Relaxed point defects in UZnO4 (P21/c)

Each is one defect in a periodic cell, named by the atoms that it adds and removes. Nearby atoms may have rearranged, and its site needn't be the most stable one. Unless it was free, the lattice is the bulk crystal's, which may come from another functional.

Li in place of one Zn atom (LiO48U12Zn11, charge +1), loosely relaxed in r2SCAN:
72
Lattice="0 -9.9743 0 8.2609 -4.9871 -5.5739 0.4484 0 11.1751" pbc="T T T"
O 6.975 -8.453 -4.678
O 8.254 -10.952 -3.658
O 5.423 -11.457 -3.426
O 5.752 -6.369 -3.406
U 6.906 -12.434 -2.78
Zn 4.165 -4.983 -2.784
U 7.099 -7.53 -2.738
O 8.385 -13.396 -2.088
O 5.659 -8.959 -1.926
O 5.6 -3.993 -1.851
O 1.31 -6.521 -0.883
O 6.937 -11.468 -0.795
O 6.999 -6.54 -0.827
O 4.135 -5.948 -0.667
O 4.114 -10.924 -0.65
Zn 2.869 -7.51 -0.086
Zn 2.814 -2.561 -0.116
Zn 8.467 -12.437 0.01
U 0.06 -9.971 0.01
U 5.625 -9.967 0.02
U 5.645 -4.989 0.027
Zn 8.441 -7.424 0.169
O 1.512 -8.943 0.606
O 1.504 -4.06 0.61
O 7.16 -13.992 0.712
O 7.135 -9.049 0.798
O 4.356 -8.42 0.853
O 4.284 -3.378 0.961
O 5.666 -5.945 1.938
O 2.188 -1.587 1.939
O 5.445 -10.932 2.039
O 0.746 -1.28 1.971
O 8.45 -11.486 2.105
O 8.472 -6.516 2.085
O 2.848 -6.526 2.167
Zn 7.177 -4.859 2.725
Zn 7.141 -9.999 2.813
U 4.373 -7.489 2.828
U 4.173 -2.444 2.801
Li 1.518 -9.654 2.907
Zn 1.505 -5.138 2.878
O 5.811 -3.459 3.445
O 5.913 -8.43 3.537
O 3.036 -3.976 3.596
O 0.217 -3.621 3.552
O 3.134 -9.017 3.704
O 4.309 -11.593 4.666
O 4.406 -6.489 4.776
O 7.167 -10.966 4.866
O 1.577 -5.948 4.883
O 7.273 -5.976 5.016
O 1.552 -0.935 4.963
Zn 6.004 -12.657 5.335
Zn 5.947 -7.548 5.539
U 3.048 -9.954 5.606
U 8.699 -10 5.57
U 3.094 -4.984 5.608
O 4.591 -9.001 6.306
O 4.607 -4.018 6.29
O 1.734 -8.391 6.437
O 1.766 -3.475 6.425
O 7.42 -13.473 6.461
O 3.038 -10.919 7.54
O 3.11 -5.944 7.548
Zn 4.605 -9.877 8.316
U 1.729 -7.465 8.368
U 1.747 -2.491 8.366
O 3.269 -8.43 9.063
O 3.277 -3.441 9.108
O 0.427 -9.002 9.224
O 0.455 -4.018 9.213
O 1.751 -1.486 10.264

Li in place of one Zn atom (LiO48U12Zn11, atomic moments summing to 1 μB), loosely relaxed in r2SCAN:
72
Lattice="0 -9.9743 0 8.2609 -4.9871 -5.5739 0.4484 0 11.1751" pbc="T T T"
O 6.969 -8.456 -4.675
O 8.264 -10.948 -3.65
O 5.433 -11.445 -3.413
O 5.741 -6.368 -3.413
U 6.915 -12.435 -2.783
Zn 4.159 -4.971 -2.793
U 7.094 -7.523 -2.735
O 8.393 -13.415 -2.104
O 5.663 -8.953 -1.923
O 5.608 -3.99 -1.874
O 6.951 -11.479 -0.806
O 6.997 -6.519 -0.829
O 4.129 -5.951 -0.703
O 4.12 -10.914 -0.646
Zn 2.875 -7.499 -0.086
Zn 2.822 -2.547 -0.101
Zn 8.464 -12.457 0.019
U 0.057 -9.967 0.007
U 5.642 -9.96 0.022
U 5.628 -4.978 0.023
Zn 8.445 -7.397 0.173
O 1.509 -8.935 0.606
O 1.501 -4.055 0.607
O 7.155 -13.983 0.716
O 7.157 -9.014 0.772
O 4.359 -8.41 0.849
O 4.294 -3.425 0.891
O 5.651 -5.947 1.937
O 2.153 -1.561 1.919
O 0.7 -1.278 1.945
O 5.501 -10.891 1.99
O 8.467 -11.494 2.103
O 8.466 -6.496 2.098
O 2.838 -6.541 2.155
Zn 7.144 -4.823 2.735
Zn 7.148 -9.994 2.791
U 4.372 -7.492 2.825
U 4.173 -2.442 2.801
Li 1.534 -9.682 2.892
Zn 1.51 -5.148 2.9
O 5.92 -8.426 3.542
O 5.828 -3.46 3.467
O 3.023 -4.038 3.647
O 0.216 -3.605 3.553
O 3.142 -9.018 3.695
O 4.318 -11.555 4.741
O 4.4 -6.509 4.78
O 7.182 -10.96 4.874
O 1.56 -5.982 4.902
O 7.268 -5.983 5.026
O 1.556 -0.947 4.954
Zn 5.97 -12.652 5.33
Zn 5.938 -7.562 5.539
U 3.069 -9.977 5.603
U 8.701 -9.997 5.573
U 3.08 -4.993 5.606
O 4.596 -9.002 6.33
O 4.597 -4.035 6.306
O 7.411 -13.463 6.447
O 1.74 -8.418 6.438
O 1.757 -3.468 6.439
O 3.039 -10.92 7.563
O 3.109 -5.957 7.551
Zn 4.606 -9.883 8.334
U 1.741 -7.478 8.366
U 1.741 -2.484 8.368
O 3.276 -8.435 9.077
O 3.266 -3.442 9.101
O 0.441 -9.011 9.221
O 0.447 -4.02 9.206
O 1.758 -6.522 10.289
O 1.752 -1.484 10.273
